Relaxed surfaces of Sr2SiB2O7 (P-421m)

Miller indices refer to the conventional cell with roughly a = 7.3 Å, c = 5.0 Å. A slab's termination, or an adsorbate's site, needn't be the most stable one. Unless it was free, the lattice is the bulk crystal's, which may come from another functional.

A (201) slab (16 B, 56 O, 8 Si and 16 Sr atoms), relaxed in r2SCAN with the first 40 atoms held:
96
Lattice="7.2425 0 0 0 12.4991 0 0 0 27.0617" pbc="T T F"
B 6.297 2.731 11.377
Sr 4.796 5.503 11.506
O 0.548 9.764 11.516
O 3.621 7.703 11.629
Sr 6.068 11.839 11.567
O 4.661 9.89 11.908
O 1.286 7.269 11.992
Si 3.621 2.053 12.055
O 4.907 3.087 12.118
Si 0 8.302 12.055
O 1.04 0.466 12.203
O 0 2.652 12.481
Sr 2.446 11.016 12.543
O 4.169 0.591 12.594
Sr 1.175 4.852 12.604
B 2.675 7.624 12.734
B 0.946 1.635 12.919
O 2.335 2.452 13.011
O 3.073 6.233 13.449
O 6.203 5.822 13.459
O 6.695 8.274 13.613
O 2.581 8.685 13.603
B 4.567 0.372 14.143
O 5.956 12.055 14.051
B 6.297 6.882 14.328
O 0.548 1.416 14.468
Sr 6.068 3.491 14.519
Sr 4.796 9.654 14.458
O 3.621 11.854 14.581
O 4.661 1.542 14.859
O 1.286 11.42 14.944
Si 3.621 6.204 15.007
Si 0 12.454 15.007
O 4.907 7.238 15.07
O 1.04 4.617 15.154
O 0 6.803 15.433
Sr 2.446 2.668 15.494
O 4.169 4.742 15.545
Sr 1.175 9.003 15.555
B 2.675 11.775 15.685
O 6.383 12.49 7.934
O 3.699 9.139 8.167
O 3.108 12.047 8.179
O 5.827 3.986 8.265
Sr 5.914 7.996 8.435
O 3.494 3.868 8.451
B 4.629 4.689 8.504
Sr 4.651 1.508 8.553
Si 3.521 10.623 8.789
B 6.317 11.501 8.795
O 1.206 3.522 8.886
O 0.23 6.016 8.896
O 4.561 5.973 8.853
Si 7.133 4.494 9.183
O 0.671 8.922 9.183
Sr 2.324 7.265 9.314
O 5.158 10.872 9.311
Sr 1.247 0.917 9.441
B 2.432 4.055 9.367
O 0.226 11.228 9.578
B 0.991 10.023 9.924
O 2.433 10.394 10.076
O 6.231 1.716 10.456
O 3.18 1.89 10.517
O 2.526 4.824 10.455
O 6.663 4.164 10.732
O 5.885 7.92 11.157
B 4.686 8.614 11.571
B 1.065 5.893 15.491
O 2.264 6.586 15.904
O 3.042 10.342 16.329
O 6.801 0.118 16.545
O 2.61 0.291 16.605
O 6.147 9.683 16.607
O 6.054 4.112 16.985
B 4.612 4.483 17.138
O 3.848 3.278 17.484
Sr 4.868 1.09 17.621
Sr 5.945 7.242 17.748
B 6.053 10.452 17.695
O 1.537 3.635 17.751
O 4.292 5.585 17.879
Si 3.511 10.013 17.879
O 0.94 8.533 18.209
O 3.851 8.491 18.166
O 4.827 10.984 18.176
B 2.696 3.005 18.267
Si 7.142 3.884 18.272
Sr 1.029 0.499 18.509
Sr 2.293 6.51 18.626
B 1.008 9.818 18.558
O 7.115 10.638 18.61
O 2.205 10.521 18.796
O 6.729 2.46 18.883
O 0.078 5.368 18.894
O 2.762 2.017 19.128

A (100) slab (8 B, 28 O, 4 Si and 8 Sr atoms), relaxed in r2SCAN:
48
Lattice="5.0934 0 0 0 7.2425 0 0 0 28.8361" pbc="T T F"
Sr 2.359 4.859 7.795
O 1.214 2.68 7.92
O 1.105 6.736 7.855
B 5.08 2.541 8.378
O 4.371 1.321 8.554
O 4.336 3.657 8.86
Si 0.154 7.214 9.01
O 4.253 5.954 9.508
B 4.928 4.612 9.892
O 1.213 4.629 9.98
Sr 2.555 2.379 10.112
O 0.917 0.526 10.376
O 4.235 4.148 11.259
Sr 2.608 6.059 11.434
O 3.911 1.033 11.586
B 0.191 0.935 11.681
O 0.919 2.348 12.046
Si 0.017 3.617 12.575
O 0.749 0.017 12.669
O 0.876 4.911 13.134
O 3.883 6.194 13.645
B 0.157 6.302 13.575
Sr 2.617 1.176 13.788
O 4.228 3.059 13.855
Sr 2.476 4.797 15.048
O 0.865 6.681 14.981
O 1.211 2.572 15.191
B 4.936 2.68 15.261
O 4.217 1.29 15.702
O 4.344 3.638 16.167
Si 5.076 7.238 16.261
O 4.174 5.969 16.79
B 4.902 4.557 17.155
O 1.182 4.654 17.25
Sr 2.485 2.438 17.402
O 0.858 0.527 17.577
O 4.177 4.148 18.46
Sr 2.538 6.001 18.724
B 0.165 0.991 18.944
O 3.88 1.008 18.856
O 0.84 2.333 19.329
Si 4.94 3.593 19.826
O 0.757 0.036 19.976
O 0.723 4.942 20.282
B 0.013 6.162 20.458
O 3.88 6.301 20.916
Sr 2.734 1.238 21.041
O 3.988 3.115 20.981

A (101) slab (12 B, 42 O, 6 Si and 12 Sr atoms), relaxed in r2SCAN:
72
Lattice="7.2425 0 0 0 8.8542 0 0 0 27.8841" pbc="T T F"
O 6.026 5.955 7.748
O 3.72 5.489 8.089
Sr 1.079 2.81 8.229
O 1.342 5.125 8.349
B 4.769 6.348 8.273
Si 0.03 6.024 8.818
O 4.644 7.506 8.988
B 2.733 5.138 9.063
O 0.424 7.548 9.094
O 6.234 3.033 9.203
O 3.024 3.494 9.328
Sr 6.117 0.545 9.487
Sr 2.463 8.281 10.044
O 6.675 5.28 10.185
O 1.099 1.438 10.319
O 2.69 5.796 10.286
B 6.288 3.781 10.361
Si 3.629 2.937 10.742
O 4.182 1.369 10.799
O 4.916 3.864 11.182
B 0.994 2.267 11.439
O 0.014 3.33 11.393
Sr 4.831 6.367 11.436
O 2.355 2.974 11.81
O 5.978 8.762 11.823
B 4.566 0.658 12.191
Sr 1.206 5.383 12.175
O 3.629 8.403 12.251
O 1.313 7.853 12.47
O 0.595 1.5 12.81
Si 0.025 8.811 12.855
O 4.678 1.5 13.268
O 6.225 6.005 13.342
B 2.696 7.943 13.272
O 3.123 6.39 13.469
Sr 6.108 3.439 13.605
Sr 2.468 2.352 14.219
O 6.705 8.289 14.315
O 1.102 4.34 14.458
B 6.317 6.708 14.515
O 2.613 8.645 14.455
Si 3.66 5.83 14.928
O 4.21 4.269 14.993
O 4.953 6.777 15.341
O 0.036 6.287 15.502
Sr 4.81 0.391 15.628
B 0.998 5.173 15.554
O 2.381 5.926 15.952
O 5.97 2.79 16.11
O 3.599 2.4 16.416
B 4.569 3.481 16.393
Sr 1.169 8.279 16.353
O 1.247 1.915 16.746
O 0.644 4.491 16.843
Si 0.04 2.981 17.146
B 2.648 1.959 17.49
O 4.596 4.322 17.485
O 3.031 0.425 17.632
Sr 6.036 6.183 17.692
O 6.174 8.728 17.689
Sr 2.437 5.124 18.341
O 2.687 2.658 18.663
O 6.871 2.991 18.676
O 0.954 7.041 18.747
O 3.976 6.982 18.758
B 6.087 0.096 19.007
Si 3.505 8.484 19.002
O 4.832 0.461 19.604
Sr 4.814 2.887 19.593
B 1.026 8.112 19.565
O 7.111 8.805 19.917
O 2.241 8.596 20.05
